Relaxed structures from a DFT study of P on N's site next to interstitial H in GaN (P63mc)

They can include metastable forms, forms that only their symmetry keeps from distorting, and reference structures, such as a clean host or a free molecule. Many lattices were held, and may come from another functional. Learned potentials proposed many of the starting structures, and made any amorphous part.

A supercell with the defect (36 Ga, 1 H, 35 N and 1 P atoms, charge -1), relaxed in r2SCAN:
73
Lattice="-7.9599 2.7574 5.1846 7.9599 -2.7574 5.1846 4.7759 8.2721 5.1846" pbc="T T T"
N 0.006 1.837 1.946
Ga -1.563 0.903 2.613
Ga 1.597 0.915 2.57
N 1.586 1.031 4.479
N 4.856 0.963 4.496
N -3.194 3.694 4.545
N 0.01 3.665 4.545
N 6.378 -1.806 4.553
N -1.629 0.974 4.565
N 3.178 3.657 4.562
Ga 4.761 4.573 5.139
Ga 3.15 7.377 5.137
Ga 4.767 -0.873 5.211
Ga 0.004 1.829 5.179
Ga 3.22 1.794 5.214
Ga 6.401 1.848 5.181
Ga -3.207 1.874 5.185
Ga -1.57 4.552 5.18
Ga 1.6 4.571 5.201
H 3.256 0.036 5.909
N 6.412 7.373 7.043
N 0.007 1.84 7.137
N 6.372 1.829 7.135
N -3.18 1.853 7.127
N -4.766 4.591 7.126
N -1.564 4.593 7.123
N 4.783 4.567 7.075
N 7.94 4.581 7.132
N -0.004 7.362 7.131
N 3.159 7.369 7.076
N 4.833 -0.941 7.186
N 3.193 1.9 7.189
N 1.598 4.611 7.155
Ga 4.794 6.442 7.546
Ga 1.607 0.941 7.795
Ga 4.771 0.916 7.775
Ga 7.96 0.909 7.782
Ga -1.597 0.953 7.803
Ga -3.164 3.691 7.762
Ga 0.017 3.676 7.783
Ga 3.198 3.713 7.8
Ga 6.352 3.669 7.778
Ga 9.514 3.664 7.808
Ga -4.798 6.403 7.813
Ga -1.57 6.421 7.788
Ga 7.964 6.429 7.754
Ga 1.596 6.453 7.773
Ga 0.025 9.196 7.794
N 1.58 0.934 9.733
N 6.386 3.604 9.728
N 9.541 3.639 9.742
N 0.028 3.686 9.733
N -1.591 6.436 9.725
N 1.535 6.447 9.731
N 8.071 6.353 9.664
N -3.209 9.187 9.732
N 0.011 9.185 9.737
N 3.164 3.647 9.751
P 4.871 6.491 9.758
Ga -1.592 10.116 10.296
Ga -0.002 1.848 10.375
Ga 3.166 1.821 10.37
Ga 1.605 4.609 10.381
Ga 7.954 4.578 10.358
Ga -0.038 7.358 10.377
Ga 4.785 4.408 10.462
Ga 3.02 7.454 10.462
Ga 6.714 7.541 10.504
N 1.592 4.592 12.331
N 4.766 4.542 12.396
N 3.125 7.375 12.398
N 6.357 7.349 12.459
Ga 4.751 6.425 12.95

A supercell with the defect (36 Ga, 1 H, 35 N and 1 P atoms, charge -1), relaxed in HSE06:
73
Lattice="-7.9599 2.7574 5.1846 7.9599 -2.7574 5.1846 4.7759 8.2721 5.1846" pbc="T T T"
N 0.006 1.837 1.947
Ga -1.564 0.904 2.612
Ga 1.597 0.915 2.571
N 1.588 1.032 4.481
N 4.854 0.962 4.498
N -3.194 3.693 4.545
N 0.01 3.665 4.546
N 6.381 -1.807 4.552
N -1.628 0.974 4.565
N 3.177 3.66 4.56
Ga 4.761 4.572 5.138
Ga 3.15 7.376 5.136
Ga 4.769 -0.875 5.209
Ga 0.004 1.828 5.178
Ga 3.218 1.798 5.213
Ga 6.399 1.847 5.18
Ga -3.206 1.874 5.185
Ga -1.57 4.552 5.18
Ga 1.599 4.573 5.199
H 3.257 0.037 5.93
N 6.412 7.374 7.043
N 0.008 1.84 7.138
N 6.373 1.83 7.136
N -3.18 1.853 7.127
N -4.766 4.591 7.127
N -1.565 4.592 7.125
N 4.783 4.567 7.074
N 7.94 4.581 7.132
N -0.004 7.361 7.132
N 3.159 7.369 7.075
N 4.833 -0.941 7.187
N 3.193 1.9 7.189
N 1.599 4.611 7.155
Ga 4.794 6.442 7.537
Ga 1.608 0.94 7.794
Ga 4.77 0.916 7.773
Ga 7.96 0.908 7.781
Ga -1.598 0.953 7.802
Ga -3.165 3.69 7.763
Ga 0.017 3.676 7.782
Ga 3.199 3.712 7.799
Ga 6.352 3.669 7.777
Ga 9.514 3.665 7.807
Ga -4.798 6.403 7.812
Ga -1.57 6.421 7.788
Ga 7.964 6.429 7.755
Ga 1.596 6.452 7.772
Ga 0.025 9.197 7.793
N 1.581 0.934 9.734
N 6.386 3.604 9.729
N 9.54 3.641 9.742
N 0.028 3.686 9.733
N -1.591 6.436 9.725
N 1.535 6.447 9.732
N 8.071 6.355 9.665
N -3.208 9.186 9.733
N 0.011 9.185 9.737
N 3.163 3.646 9.752
P 4.871 6.49 9.756
Ga -1.591 10.117 10.295
Ga -0.001 1.848 10.374
Ga 3.165 1.821 10.369
Ga 1.605 4.609 10.381
Ga 7.953 4.58 10.358
Ga -0.038 7.358 10.375
Ga 4.785 4.403 10.462
Ga 3.016 7.456 10.462
Ga 6.717 7.544 10.505
N 1.591 4.592 12.332
N 4.767 4.542 12.395
N 3.125 7.375 12.398
N 6.356 7.348 12.461
Ga 4.752 6.424 12.949

A supercell with the defect (36 Ga, 1 H, 35 N and 1 P atoms, charge -1), relaxed in PBEsol:
73
Lattice="-7.9599 2.7574 5.1846 7.9599 -2.7574 5.1846 4.7759 8.2721 5.1846" pbc="T T T"
N 0.006 1.837 1.946
Ga -1.562 0.902 2.615
Ga 1.597 0.914 2.571
N 1.589 1.031 4.48
N 4.853 0.961 4.498
N -3.194 3.694 4.543
N 0.01 3.664 4.545
N 6.382 -1.808 4.551
N -1.628 0.973 4.565
N 3.177 3.66 4.56
Ga 4.76 4.574 5.138
Ga 3.15 7.375 5.137
Ga 4.773 -0.877 5.209
Ga 0.004 1.827 5.179
Ga 3.219 1.801 5.213
Ga 6.4 1.847 5.181
Ga -3.207 1.873 5.185
Ga -1.571 4.552 5.179
Ga 1.598 4.572 5.201
H 3.262 0.04 5.942
N 6.412 7.373 7.042
N 0.008 1.839 7.136
N 6.372 1.829 7.135
N -3.181 1.853 7.127
N -4.766 4.59 7.126
N -1.565 4.592 7.123
N 4.783 4.567 7.074
N 7.939 4.581 7.131
N -0.005 7.362 7.13
N 3.159 7.368 7.075
N 4.835 -0.942 7.185
N 3.193 1.902 7.188
N 1.597 4.611 7.154
Ga 4.794 6.441 7.542
Ga 1.609 0.941 7.793
Ga 4.77 0.916 7.772
Ga 7.96 0.908 7.782
Ga -1.597 0.953 7.801
Ga -3.165 3.69 7.763
Ga 0.017 3.676 7.783
Ga 3.198 3.715 7.801
Ga 6.352 3.669 7.778
Ga 9.513 3.665 7.808
Ga -4.799 6.403 7.812
Ga -1.57 6.421 7.788
Ga 7.963 6.429 7.755
Ga 1.595 6.453 7.772
Ga 0.025 9.197 7.792
N 1.581 0.934 9.732
N 6.385 3.605 9.728
N 9.54 3.64 9.742
N 0.028 3.685 9.733
N -1.593 6.436 9.724
N 1.534 6.446 9.73
N 8.073 6.355 9.665
N -3.209 9.187 9.731
N 0.011 9.184 9.735
N 3.162 3.647 9.751
P 4.874 6.494 9.758
Ga -1.592 10.116 10.294
Ga 0 1.847 10.375
Ga 3.165 1.821 10.369
Ga 1.604 4.61 10.382
Ga 7.952 4.579 10.358
Ga -0.039 7.358 10.375
Ga 4.784 4.406 10.461
Ga 3.016 7.453 10.462
Ga 6.719 7.544 10.507
N 1.591 4.592 12.331
N 4.766 4.542 12.395
N 3.124 7.374 12.398
N 6.355 7.348 12.46
Ga 4.75 6.424 12.947

A supercell with the defect (36 Ga, 1 H, 35 N and 1 P atoms, charge -1), relaxed in RPBE:
73
Lattice="-7.9599 2.7574 5.1846 7.9599 -2.7574 5.1846 4.7759 8.2721 5.1846" pbc="T T T"
N 0.008 1.836 1.946
Ga -1.557 0.899 2.617
Ga 1.598 0.911 2.57
N 1.589 1.03 4.479
N 4.855 0.962 4.497
N -3.194 3.695 4.542
N 0.011 3.663 4.545
N 6.381 -1.807 4.551
N -1.627 0.973 4.566
N 3.176 3.659 4.561
Ga 4.76 4.575 5.137
Ga 3.149 7.376 5.136
Ga 4.774 -0.875 5.211
Ga 0.004 1.825 5.18
Ga 3.222 1.8 5.215
Ga 6.402 1.848 5.182
Ga -3.208 1.874 5.184
Ga -1.571 4.55 5.179
Ga 1.598 4.571 5.202
H 3.261 0.038 5.943
N 6.413 7.373 7.04
N 0.008 1.839 7.136
N 6.372 1.829 7.136
N -3.181 1.853 7.127
N -4.766 4.59 7.125
N -1.564 4.592 7.123
N 4.784 4.567 7.074
N 7.938 4.581 7.132
N -0.005 7.363 7.13
N 3.159 7.368 7.075
N 4.839 -0.944 7.187
N 3.193 1.907 7.19
N 1.597 4.612 7.155
Ga 4.795 6.442 7.545
Ga 1.61 0.942 7.791
Ga 4.769 0.915 7.77
Ga 7.96 0.907 7.782
Ga -1.597 0.953 7.801
Ga -3.165 3.69 7.762
Ga 0.017 3.675 7.783
Ga 3.199 3.72 7.803
Ga 6.351 3.669 7.778
Ga 9.511 3.664 7.81
Ga -4.801 6.402 7.812
Ga -1.57 6.421 7.788
Ga 7.962 6.43 7.754
Ga 1.595 6.454 7.772
Ga 0.027 9.198 7.789
N 1.58 0.935 9.731
N 6.385 3.605 9.728
N 9.539 3.639 9.744
N 0.029 3.686 9.733
N -1.592 6.436 9.724
N 1.535 6.446 9.729
N 8.072 6.355 9.664
N -3.211 9.187 9.729
N 0.011 9.184 9.734
N 3.162 3.649 9.752
P 4.876 6.494 9.758
Ga -1.593 10.116 10.289
Ga 0 1.848 10.375
Ga 3.165 1.821 10.368
Ga 1.605 4.612 10.383
Ga 7.95 4.579 10.359
Ga -0.039 7.359 10.376
Ga 4.784 4.409 10.461
Ga 3.019 7.451 10.462
Ga 6.717 7.542 10.506
N 1.59 4.592 12.331
N 4.765 4.541 12.396
N 3.123 7.374 12.399
N 6.352 7.346 12.46
Ga 4.747 6.422 12.943
